Relaxed structures from a DFT study of the gas-phase abstraction AlH(CH3)2 + NH2 → Al(CH3)2 + NH3

They can include metastable forms and fragments. Learned potentials proposed many of the starting structures.

The products' complex (1 Al, 2 C, 9 H and 1 N atoms, doublet), relaxed in ωB97X-D3(BJ):
13
pbc="F F F"
Al -0.078 -0.159 0.88
C 1.844 -0.102 0.39
H 2.403 0.578 1.058
H 1.987 0.282 -0.639
H 2.347 -1.083 0.452
C -1.148 1.444 0.404
H -0.914 2.289 1.075
H -0.923 1.787 -0.624
H -2.238 1.284 0.471
H -0.279 -2.326 -0.622
N -0.737 -1.42 -0.664
H -0.525 -1.001 -1.566
H -1.74 -1.572 -0.615
